Relaxed structures from a DFT study of interstitial H at the 1/2⟨111⟩ screw dislocation in Mo (Im-3m)

They can include metastable forms and reference structures, such as a clean host or a free molecule. Learned potentials proposed many of the starting structures, and made any amorphous part.

The defect in the dipole's cell (HMo693), relaxed in PBEsol with the first 492 atoms held:
694
Lattice="26.8772 -24.396 1.3538 26.8772 24.396 -1.3538 0 0 8.1315" pbc="T T T"
Mo 27.551 21.079 -1.038
Mo 37.763 12.198 -0.619
Mo 18.612 9.994 -0.378
Mo 33.944 9.976 -0.445
Mo 33.944 14.419 -0.445
Mo 18.619 5.584 -0.28
Mo 22.465 7.778 -0.258
Mo 30.125 7.75 -0.296
Mo 26.304 9.98 -0.275
Mo 22.466 12.197 -0.3
Mo 30.128 12.197 -0.337
Mo 26.304 14.414 -0.275
Mo 22.464 16.616 -0.258
Mo 30.125 16.645 -0.294
Mo 26.291 5.543 -0.197
Mo 26.291 18.851 -0.195
Mo 30.104 21.093 -0.162
Mo 18.591 1.157 -0.052
Mo 9.552 3.385 -0.087
Mo 22.445 3.35 -0.132
Mo 26.25 1.105 -0.048
Mo 26.25 23.29 -0.046
Mo 9.573 7.785 0.066
Mo 18.54 -3.298 0.217
Mo 14.756 -1.093 0.219
Mo 13.46 5.582 0.335
Mo 13.452 9.99 0.295
Mo 36.489 9.981 0.348
Mo 36.489 14.414 0.348
Mo 4.481 -1.073 0.375
Mo 50.574 -1.123 0.409
Mo 14.707 -5.544 0.492
Mo 8.275 1.167 0.533
Mo 17.328 7.789 0.514
Mo 32.672 7.75 0.537
Mo 17.321 12.197 0.467
Mo 32.672 12.197 0.495
Mo 32.671 16.646 0.538
Mo 4.43 3.369 0.609
Mo 21.183 9.991 0.593
Mo 28.854 9.975 0.601
Mo 25.027 12.197 0.622
Mo 21.183 14.403 0.593
Mo 28.854 14.42 0.602
Mo 10.887 -7.77 0.749
Mo 13.476 1.164 0.683
Mo 17.332 3.379 0.684
Mo 28.844 5.531 0.683
Mo 46.68 5.524 0.719
Mo 21.181 5.573 0.682
Mo 25.023 7.767 0.661
Mo 25.022 16.627 0.661
Mo 28.843 18.864 0.685
Mo 10.882 -3.336 0.824
Mo 24.998 3.333 0.777
Mo 8.274 5.585 0.841
Mo 24.997 21.062 0.779
Mo 24.946 -1.106 0.948
Mo 21.143 1.14 0.86
Mo 42.856 7.758 0.922
Mo 7.066 -5.528 0.996
Mo 17.288 -1.068 1.019
Mo 24.905 -18.852 1.096
Mo 24.905 -5.544 1.097
Mo 21.092 -3.304 1.065
Mo 12.16 3.405 1.129
Mo 12.16 7.783 1.13
Mo 39.037 9.986 1.128
Mo 32.578 -18.811 1.182
Mo 21.071 -16.646 1.194
Mo 28.732 -16.617 1.158
Mo 24.893 -14.415 1.175
Mo 21.069 -12.198 1.237
Mo 28.731 -12.198 1.2
Mo 24.893 -9.98 1.175
Mo 21.071 -7.75 1.196
Mo 49.321 -3.351 1.222
Mo 7.031 -1.067 1.238
Mo 17.253 -14.42 1.345
Mo 32.585 -14.402 1.279
Mo 17.252 -9.977 1.346
Mo 17.254 -5.528 1.26
Mo 16.033 9.992 1.327
Mo 35.216 12.198 1.302
Mo 35.217 16.638 1.335
Mo 13.438 -3.337 1.432
Mo 3.176 1.141 1.397
Mo 49.269 1.088 1.41
Mo 16.046 5.584 1.418
Mo 31.4 9.973 1.448
Mo 31.4 14.422 1.449
Mo 13.434 -12.198 1.52
Mo 13.433 -7.771 1.506
Mo 19.9 7.787 1.502
Mo 23.747 9.985 1.53
Mo 19.897 12.197 1.456
Mo 27.58 12.197 1.513
Mo 23.747 14.409 1.53
Mo 31.394 18.871 1.538
Mo 10.846 1.166 1.581
Mo 6.988 3.379 1.576
Mo 19.891 3.368 1.649
Mo 23.737 5.558 1.61
Mo 27.576 7.757 1.552
Mo 27.576 16.637 1.553
Mo 23.736 18.836 1.611
Mo 16.045 1.166 1.726
Mo 27.551 3.316 1.671
Mo 27.551 21.079 1.672
Mo 27.5 -23.273 1.845
Mo 9.613 -5.544 1.763
Mo 23.697 1.122 1.766
Mo 23.645 -21.079 1.938
Mo 23.645 -3.317 1.94
Mo 19.838 -1.074 1.882
Mo 10.861 5.582 1.923
Mo 41.585 9.981 1.909
Mo 27.46 -18.837 2
Mo 27.46 -5.559 2.001
Mo 5.78 -3.297 2.04
Mo 9.564 -1.092 2.039
Mo 23.621 -16.638 2.058
Mo 31.297 -16.608 2.109
Mo 27.449 -14.409 2.081
Mo 23.616 -12.198 2.098
Mo 27.449 -9.986 2.081
Mo 23.62 -7.758 2.059
Mo 19.802 -5.525 2.075
Mo 15.989 -3.308 2.129
Mo 37.763 12.198 2.091
Mo 19.796 -14.423 2.162
Mo 31.3 -12.198 2.155
Mo 19.796 -9.974 2.163
Mo 1.927 -1.089 2.201
Mo 14.747 7.785 2.193
Mo 35.164 -14.403 2.285
Mo 15.981 -12.198 2.309
Mo 15.98 -7.759 2.277
Mo 51.823 1.105 2.303
Mo 5.729 1.157 2.31
Mo 14.768 3.384 2.347
Mo 18.612 9.994 2.332
Mo 33.944 9.976 2.265
Mo 33.944 14.419 2.266
Mo 47.969 3.303 2.419
Mo 18.619 5.584 2.431
Mo 30.125 7.75 2.415
Mo 26.304 9.98 2.436
Mo 22.466 12.197 2.411
Mo 30.128 12.197 2.373
Mo 26.304 14.414 2.436
Mo 30.125 16.645 2.417
Mo 12.16 -9.986 2.483
Mo 12.16 -5.555 2.483
Mo 12.159 -1.109 2.486
Mo 26.291 5.543 2.514
Mo 22.465 7.778 2.452
Mo 22.464 16.616 2.452
Mo 26.291 18.851 2.515
Mo 30.104 21.093 2.549
Mo 9.552 3.385 2.624
Mo 22.445 3.35 2.579
Mo 26.25 1.105 2.663
Mo 18.591 1.157 2.659
Mo 26.25 23.29 2.665
Mo 26.199 -21.062 2.832
Mo 8.331 -3.307 2.838
Mo 26.198 -3.333 2.834
Mo 22.392 -1.089 2.766
Mo 9.573 7.785 2.777
Mo 22.353 -18.865 2.926
Mo 30.016 -18.822 2.929
Mo 26.174 -16.628 2.949
Mo 26.174 -7.768 2.95
Mo 22.352 -5.531 2.928
Mo 18.54 -3.298 2.928
Mo 14.756 -1.093 2.93
Mo 22.342 -14.42 3.009
Mo 30.013 -14.404 3.018
Mo 26.17 -12.198 2.989
Mo 22.342 -9.975 3.01
Mo 30.013 -9.992 3.018
Mo 13.46 5.582 3.046
Mo 13.452 9.99 3.005
Mo 18.525 -16.647 3.072
Mo 33.869 -16.606 3.099
Mo 18.525 -12.198 3.116
Mo 18.525 -7.75 3.074
Mo 4.481 -1.073 3.086
Mo 50.574 -1.123 3.12
Mo 36.489 9.981 3.058
Mo 36.489 14.414 3.059
Mo 14.707 -5.544 3.203
Mo 8.275 1.167 3.243
Mo 17.328 7.789 3.224
Mo 32.672 7.75 3.247
Mo 17.321 12.197 3.178
Mo 32.672 12.197 3.205
Mo 32.671 16.646 3.249
Mo 37.745 -14.406 3.317
Mo 14.708 -9.982 3.263
Mo 4.43 3.369 3.32
Mo 21.183 9.991 3.303
Mo 28.854 9.975 3.312
Mo 25.027 12.197 3.332
Mo 21.183 14.403 3.303
Mo 28.854 14.42 3.313
Mo 13.476 1.164 3.394
Mo 17.332 3.379 3.394
Mo 28.844 5.531 3.393
Mo 46.68 5.524 3.429
Mo 21.181 5.573 3.393
Mo 25.023 7.767 3.371
Mo 25.022 16.627 3.372
Mo 28.844 18.864 3.396
Mo 10.887 -7.77 3.459
Mo 10.882 -3.336 3.535
Mo 24.998 3.333 3.488
Mo 24.997 21.062 3.489
Mo 21.143 1.14 3.571
Mo 8.274 5.585 3.552
Mo 42.856 7.758 3.633
Mo 28.753 -21.045 3.743
Mo 7.066 -5.528 3.707
Mo 17.288 -1.068 3.73
Mo 24.946 -1.106 3.658
Mo 24.905 -18.852 3.806
Mo 24.905 -5.544 3.808
Mo 21.092 -3.304 3.775
Mo 12.16 3.405 3.839
Mo 12.16 7.783 3.84
Mo 39.037 9.986 3.839
Mo 32.578 -18.811 3.893
Mo 21.071 -16.646 3.905
Mo 28.732 -16.617 3.869
Mo 24.893 -14.415 3.885
Mo 21.069 -12.198 3.948
Mo 28.731 -12.198 3.911
Mo 24.893 -9.98 3.886
Mo 21.071 -7.75 3.906
Mo 49.321 -3.351 3.932
Mo 7.031 -1.067 3.949
Mo 32.585 -14.402 3.989
Mo 17.254 -5.528 3.97
Mo 16.033 9.992 4.037
Mo 35.216 12.198 4.013
Mo 35.217 16.638 4.045
Mo 17.253 -14.42 4.055
Mo 17.253 -9.977 4.056
Mo 13.438 -3.337 4.143
Mo 3.176 1.141 4.108
Mo 49.269 1.088 4.12
Mo 16.046 5.584 4.129
Mo 13.434 -12.198 4.23
Mo 13.433 -7.771 4.217
Mo 19.9 7.787 4.213
Mo 23.747 9.985 4.24
Mo 31.4 9.973 4.158
Mo 19.897 12.197 4.166
Mo 27.58 12.197 4.223
Mo 23.747 14.409 4.24
Mo 31.4 14.422 4.159
Mo 31.394 18.871 4.248
Mo 10.846 1.166 4.292
Mo 6.988 3.379 4.286
Mo 23.737 5.558 4.321
Mo 27.576 7.757 4.262
Mo 27.576 16.637 4.264
Mo 23.736 18.836 4.321
Mo 16.045 1.166 4.437
Mo 27.551 3.316 4.381
Mo 19.891 3.368 4.359
Mo 27.551 21.079 4.383
Mo 9.613 -5.544 4.473
Mo 23.697 1.122 4.476
Mo 27.5 -23.273 4.556
Mo 23.645 -21.079 4.649
Mo 19.838 -1.074 4.593
Mo 10.861 5.582 4.634
Mo 41.585 9.981 4.619
Mo 27.46 -18.837 4.71
Mo 27.46 -5.559 4.711
Mo 23.645 -3.317 4.651
Mo 9.564 -1.092 4.749
Mo 23.621 -16.638 4.768
Mo 31.297 -16.608 4.82
Mo 27.449 -14.409 4.792
Mo 23.616 -12.198 4.809
Mo 27.449 -9.986 4.792
Mo 23.62 -7.758 4.77
Mo 19.802 -5.525 4.785
Mo 5.78 -3.298 4.751
Mo 15.989 -3.308 4.839
Mo 37.763 12.198 4.802
Mo 19.796 -14.423 4.873
Mo 31.3 -12.198 4.865
Mo 19.796 -9.974 4.874
Mo 1.927 -1.089 4.911
Mo 14.747 7.785 4.903
Mo 35.164 -14.403 4.996
Mo 15.981 -12.198 5.019
Mo 15.98 -7.759 4.987
Mo 51.823 1.105 5.013
Mo 5.729 1.157 5.021
Mo 18.612 9.994 5.043
Mo 33.944 9.976 4.976
Mo 33.944 14.419 4.976
Mo 47.969 3.303 5.129
Mo 14.768 3.384 5.058
Mo 18.619 5.584 5.141
Mo 30.125 7.75 5.125
Mo 26.304 9.98 5.146
Mo 22.466 12.197 5.121
Mo 30.128 12.197 5.084
Mo 26.304 14.414 5.146
Mo 30.125 16.645 5.127
Mo 12.16 -9.986 5.193
Mo 12.16 -5.555 5.193
Mo 12.159 -1.109 5.196
Mo 26.291 5.543 5.224
Mo 22.465 7.778 5.163
Mo 22.464 16.616 5.163
Mo 26.291 18.851 5.226
Mo 9.552 3.385 5.334
Mo 22.445 3.35 5.289
Mo 30.104 21.093 5.259
Mo 26.25 1.105 5.373
Mo 18.591 1.157 5.369
Mo 26.25 23.29 5.375
Mo 26.199 -21.062 5.543
Mo 8.331 -3.307 5.549
Mo 26.198 -3.333 5.544
Mo 22.392 -1.089 5.476
Mo 9.573 7.785 5.487
Mo 22.353 -18.865 5.636
Mo 30.016 -18.822 5.64
Mo 22.352 -5.531 5.639
Mo 18.54 -3.298 5.638
Mo 14.756 -1.093 5.64
Mo 26.174 -16.628 5.66
Mo 22.342 -14.42 5.719
Mo 30.013 -14.404 5.729
Mo 26.17 -12.198 5.7
Mo 22.342 -9.975 5.72
Mo 30.013 -9.992 5.729
Mo 26.174 -7.768 5.661
Mo 13.452 9.99 5.716
Mo 18.525 -16.647 5.783
Mo 33.869 -16.606 5.809
Mo 18.525 -12.198 5.827
Mo 18.525 -7.75 5.785
Mo 4.481 -1.073 5.796
Mo 50.574 -1.123 5.83
Mo 13.46 5.582 5.756
Mo 36.489 9.981 5.769
Mo 36.489 14.414 5.769
Mo 14.707 -5.544 5.913
Mo 17.328 7.789 5.935
Mo 17.321 12.197 5.888
Mo 32.672 12.197 5.916
Mo 37.745 -14.406 6.027
Mo 14.708 -9.982 5.973
Mo 8.275 1.167 5.954
Mo 4.43 3.369 6.03
Mo 32.672 7.75 5.958
Mo 21.183 9.991 6.014
Mo 28.854 9.975 6.022
Mo 25.027 12.197 6.043
Mo 21.183 14.403 6.014
Mo 28.854 14.42 6.024
Mo 32.671 16.646 5.96
Mo 13.476 1.164 6.105
Mo 17.332 3.379 6.105
Mo 28.844 5.531 6.104
Mo 46.68 5.524 6.14
Mo 21.181 5.573 6.103
Mo 25.023 7.767 6.082
Mo 25.022 16.627 6.083
Mo 28.844 18.864 6.107
Mo 10.887 -7.77 6.17
Mo 10.882 -3.336 6.245
Mo 24.998 3.333 6.198
Mo 24.997 21.062 6.2
Mo 21.143 1.14 6.281
Mo 8.274 5.585 6.262
Mo 42.856 7.758 6.343
Mo 7.066 -5.528 6.417
Mo 17.288 -1.068 6.44
Mo 24.946 -1.106 6.369
Mo 28.753 -21.045 6.454
Mo 24.905 -18.852 6.517
Mo 24.905 -5.544 6.518
Mo 21.092 -3.304 6.486
Mo 39.037 9.986 6.549
Mo 32.578 -18.811 6.603
Mo 21.071 -16.646 6.615
Mo 28.732 -16.617 6.579
Mo 24.893 -14.415 6.596
Mo 28.731 -12.198 6.621
Mo 24.893 -9.98 6.596
Mo 21.071 -7.75 6.617
Mo 49.321 -3.351 6.643
Mo 12.16 3.405 6.55
Mo 12.16 7.783 6.551
Mo 32.585 -14.402 6.7
Mo 21.069 -12.198 6.658
Mo 17.254 -5.528 6.681
Mo 7.031 -1.067 6.659
Mo 16.033 9.992 6.748
Mo 35.216 12.198 6.724
Mo 17.253 -14.42 6.766
Mo 17.253 -9.977 6.767
Mo 3.176 1.141 6.819
Mo 49.269 1.088 6.83
Mo 16.046 5.584 6.839
Mo 35.217 16.638 6.756
Mo 13.434 -12.198 6.941
Mo 13.433 -7.771 6.927
Mo 13.438 -3.337 6.854
Mo 19.9 7.787 6.924
Mo 31.4 9.973 6.869
Mo 19.897 12.197 6.877
Mo 27.58 12.197 6.934
Mo 31.4 14.422 6.87
Mo 10.846 1.166 7.003
Mo 6.988 3.379 6.997
Mo 23.737 5.558 7.032
Mo 27.576 7.757 6.973
Mo 23.747 9.985 6.951
Mo 23.747 14.409 6.951
Mo 27.576 16.637 6.974
Mo 23.736 18.836 7.032
Mo 31.394 18.871 6.959
Mo 16.045 1.166 7.148
Mo 27.551 3.316 7.092
Mo 19.891 3.368 7.07
Mo 9.613 -5.544 7.184
Mo 23.697 1.122 7.187
Mo 27.5 -23.273 7.266
Mo 19.838 -1.074 7.304
Mo 10.861 5.582 7.345
Mo 41.585 9.981 7.329
Mo 23.645 -21.079 7.359
Mo 27.46 -18.837 7.421
Mo 27.46 -5.559 7.421
Mo 23.645 -3.317 7.361
Mo 23.621 -16.638 7.479
Mo 31.297 -16.608 7.53
Mo 27.449 -14.409 7.502
Mo 23.616 -12.198 7.519
Mo 27.449 -9.986 7.502
Mo 23.62 -7.758 7.48
Mo 19.802 -5.525 7.496
Mo 5.78 -3.297 7.462
Mo 15.989 -3.308 7.55
Mo 9.564 -1.092 7.46
Mo 19.796 -14.423 7.583
Mo 31.3 -12.198 7.575
Mo 19.796 -9.974 7.584
Mo 1.927 -1.089 7.622
Mo 14.747 7.785 7.614
Mo 35.164 -14.403 7.705
Mo 15.981 -12.198 7.729
Mo 15.98 -7.759 7.698
Mo 51.823 1.105 7.724
Mo 5.729 1.157 7.732
Mo 47.969 3.303 7.84
Mo 14.768 3.384 7.769
Mo 12.16 -9.986 7.904
Mo 12.16 -5.555 7.904
Mo 12.159 -1.109 7.907
Mo 22.392 -1.089 8.187
Mo 26.199 -21.062 8.253
Mo 22.353 -18.865 8.346
Mo 22.352 -5.531 8.349
Mo 8.33 -3.307 8.26
Mo 26.198 -3.333 8.254
Mo 30.016 -18.822 8.35
Mo 26.174 -16.628 8.37
Mo 22.342 -14.42 8.429
Mo 30.013 -14.404 8.439
Mo 26.17 -12.198 8.41
Mo 22.342 -9.975 8.43
Mo 30.013 -9.992 8.439
Mo 26.174 -7.768 8.371
Mo 18.525 -16.647 8.493
Mo 33.869 -16.606 8.519
Mo 18.525 -12.198 8.537
Mo 18.525 -7.75 8.495
Mo 37.745 -14.406 8.737
Mo 14.708 -9.982 8.684
Mo 28.753 -21.045 9.164
Mo 14.742 12.195 -0.546
Mo 18.614 14.398 -0.375
Mo 30.103 3.305 -0.168
Mo 44.131 5.526 -0.097
Mo 37.702 -1.107 0.086
Mo 40.316 3.338 0.061
Mo 40.31 7.77 0.149
Mo 33.873 -3.377 0.199
Mo 46.768 -3.368 0.294
Mo 42.912 -1.17 0.369
Mo 36.489 5.548 0.4
Mo 46.714 1.073 0.526
Mo 37.745 -9.993 0.614
Mo 37.744 -5.594 0.599
Mo 36.431 1.107 0.669
Mo 32.653 3.301 0.674
Mo 21.181 18.822 0.684
Mo 41.631 -7.794 0.849
Mo 28.804 1.088 0.841
Mo 42.865 3.306 0.772
Mo 32.606 -1.156 0.936
Mo 28.753 -3.35 1.029
Mo 41.665 -3.398 1.017
Mo 45.499 -5.586 1.08
Mo 39.061 1.113 1.051
Mo 39.036 5.558 1.118
Mo 28.732 -7.779 1.158
Mo 32.58 -5.584 1.177
Mo 32.585 -9.993 1.28
Mo 36.438 -3.385 1.261
Mo 45.466 -1.156 1.306
Mo 35.216 7.76 1.332
Mo 16.036 14.399 1.333
Mo 36.451 -7.788 1.43
Mo 36.455 -12.198 1.453
Mo 35.204 3.316 1.472
Mo 31.392 5.527 1.533
Mo 19.902 16.606 1.506
Mo 41.625 1.089 1.581
Mo 45.416 3.296 1.571
Mo 40.331 -9.995 1.658
Mo 40.355 -5.6 1.73
Mo 31.356 1.075 1.718
Mo 35.149 -1.156 1.845
Mo 27.5 -1.123 1.843
Mo 41.583 5.543 1.845
Mo 44.21 -7.795 1.875
Mo 31.309 -3.369 1.953
Mo 44.213 -3.378 2.043
Mo 40.339 -1.191 2.014
Mo 31.297 -7.787 2.109
Mo 37.763 7.772 2.101
Mo 35.154 -5.583 2.199
Mo 48.019 -1.141 2.216
Mo 37.76 3.342 2.159
Mo 14.742 12.195 2.165
Mo 35.163 -9.992 2.289
Mo 33.941 5.531 2.345
Mo 18.614 14.399 2.336
Mo 44.162 1.066 2.376
Mo 39.037 -12.2 2.486
Mo 39.041 -7.789 2.5
Mo 30.103 3.305 2.542
Mo 39.059 -3.414 2.576
Mo 33.903 1.074 2.575
Mo 44.131 5.527 2.613
Mo 30.054 -1.141 2.744
Mo 42.933 -5.593 2.788
Mo 37.7 -1.106 2.758
Mo 40.318 3.34 2.77
Mo 30.017 -5.575 2.925
Mo 33.867 -3.379 2.911
Mo 40.31 7.77 2.859
Mo 46.768 -3.368 3.005
Mo 33.875 -12.198 3.145
Mo 33.871 -7.787 3.101
Mo 42.918 -1.17 3.082
Mo 36.489 5.549 3.11
Mo 46.714 1.073 3.237
Mo 37.745 -9.993 3.325
Mo 37.745 -5.587 3.307
Mo 36.434 1.108 3.376
Mo 32.654 3.302 3.385
Mo 21.181 18.822 3.394
Mo 42.865 3.305 3.483
Mo 41.632 -7.796 3.561
Mo 32.602 -1.155 3.646
Mo 28.803 1.088 3.552
Mo 28.753 -3.351 3.739
Mo 41.651 -3.393 3.722
Mo 45.499 -5.586 3.791
Mo 39.068 1.122 3.756
Mo 39.036 5.557 3.828
Mo 28.732 -7.779 3.868
Mo 32.58 -5.583 3.888
Mo 32.585 -9.993 3.99
Mo 36.435 -3.377 3.965
Mo 45.466 -1.157 4.017
Mo 35.216 7.76 4.042
Mo 16.036 14.399 4.044
Mo 36.452 -7.784 4.141
Mo 36.455 -12.198 4.163
Mo 35.203 3.316 4.183
Mo 31.392 5.527 4.243
Mo 19.902 16.606 4.216
Mo 41.627 1.087 4.292
Mo 45.416 3.296 4.282
Mo 40.33 -9.995 4.369
Mo 40.348 -5.599 4.432
Mo 31.355 1.075 4.429
Mo 44.21 -7.795 4.586
Mo 35.139 -1.153 4.552
Mo 27.5 -1.123 4.553
Mo 41.584 5.544 4.555
Mo 31.307 -3.369 4.664
Mo 40.331 -1.195 4.716
Mo 31.297 -7.787 4.819
Mo 44.211 -3.381 4.754
Mo 37.764 7.772 4.811
Mo 35.156 -5.581 4.91
Mo 48.019 -1.141 4.927
Mo 37.76 3.341 4.869
Mo 14.742 12.195 4.875
Mo 35.163 -9.992 4.999
Mo 18.614 14.399 5.046
Mo 44.162 1.066 5.087
Mo 33.941 5.532 5.055
Mo 39.037 -12.2 5.197
Mo 39.042 -7.792 5.21
Mo 39.063 -3.421 5.268
Mo 33.901 1.075 5.285
Mo 30.103 3.305 5.252
Mo 44.131 5.526 5.324
Mo 37.673 -1.039 5.402
Mo 42.93 -5.591 5.497
Mo 30.054 -1.141 5.455
Mo 40.316 3.337 5.483
Mo 30.017 -5.574 5.636
Mo 33.867 -3.378 5.621
Mo 40.31 7.77 5.57
Mo 46.769 -3.368 5.715
Mo 33.87 -7.788 5.811
Mo 42.916 -1.173 5.788
Mo 36.489 5.548 5.821
Mo 33.875 -12.197 5.855
Mo 46.714 1.073 5.947
Mo 37.745 -9.993 6.035
Mo 37.749 -5.596 6.019
Mo 36.426 1.123 6.092
Mo 32.652 3.303 6.095
Mo 21.181 18.821 6.105
Mo 42.865 3.305 6.193
Mo 41.631 -7.795 6.27
Mo 28.804 1.088 6.262
Mo 41.65 -3.396 6.432
Mo 32.604 -1.156 6.358
Mo 45.499 -5.587 6.501
Mo 28.753 -3.35 6.45
Mo 39.06 1.111 6.473
Mo 39.036 5.557 6.538
Mo 28.732 -7.779 6.579
Mo 32.581 -5.583 6.598
Mo 32.585 -9.993 6.7
Mo 36.436 -3.382 6.677
H 38.14 -2.376 6.729
Mo 45.464 -1.157 6.728
Mo 35.217 7.76 6.753
Mo 16.036 14.398 6.755
Mo 36.455 -12.198 6.874
Mo 36.451 -7.787 6.85
Mo 35.201 3.317 6.894
Mo 19.902 16.606 6.927
Mo 41.624 1.09 7.004
Mo 45.416 3.296 6.992
Mo 31.392 5.527 6.954
Mo 40.331 -9.996 7.079
Mo 40.352 -5.602 7.141
Mo 31.356 1.075 7.139
Mo 44.21 -7.795 7.296
Mo 27.5 -1.123 7.264
Mo 35.143 -1.148 7.262
Mo 41.584 5.544 7.265
Mo 31.308 -3.369 7.375
Mo 40.351 -1.191 7.436
Mo 31.297 -7.787 7.53
Mo 44.213 -3.38 7.463
Mo 37.764 7.772 7.522
Mo 35.153 -5.587 7.621
Mo 48.02 -1.141 7.637
Mo 37.761 3.342 7.582
Mo 35.163 -9.992 7.71
Mo 44.161 1.066 7.796
Mo 33.941 5.531 7.766
Mo 39.037 -12.2 7.908
Mo 39.042 -7.791 7.922
Mo 33.901 1.076 7.997
Mo 39.102 -3.452 8.055
Mo 42.931 -5.593 8.208
Mo 30.054 -1.141 8.165
Mo 30.017 -5.574 8.347
Mo 33.869 -7.79 8.522
Mo 33.875 -12.197 8.566
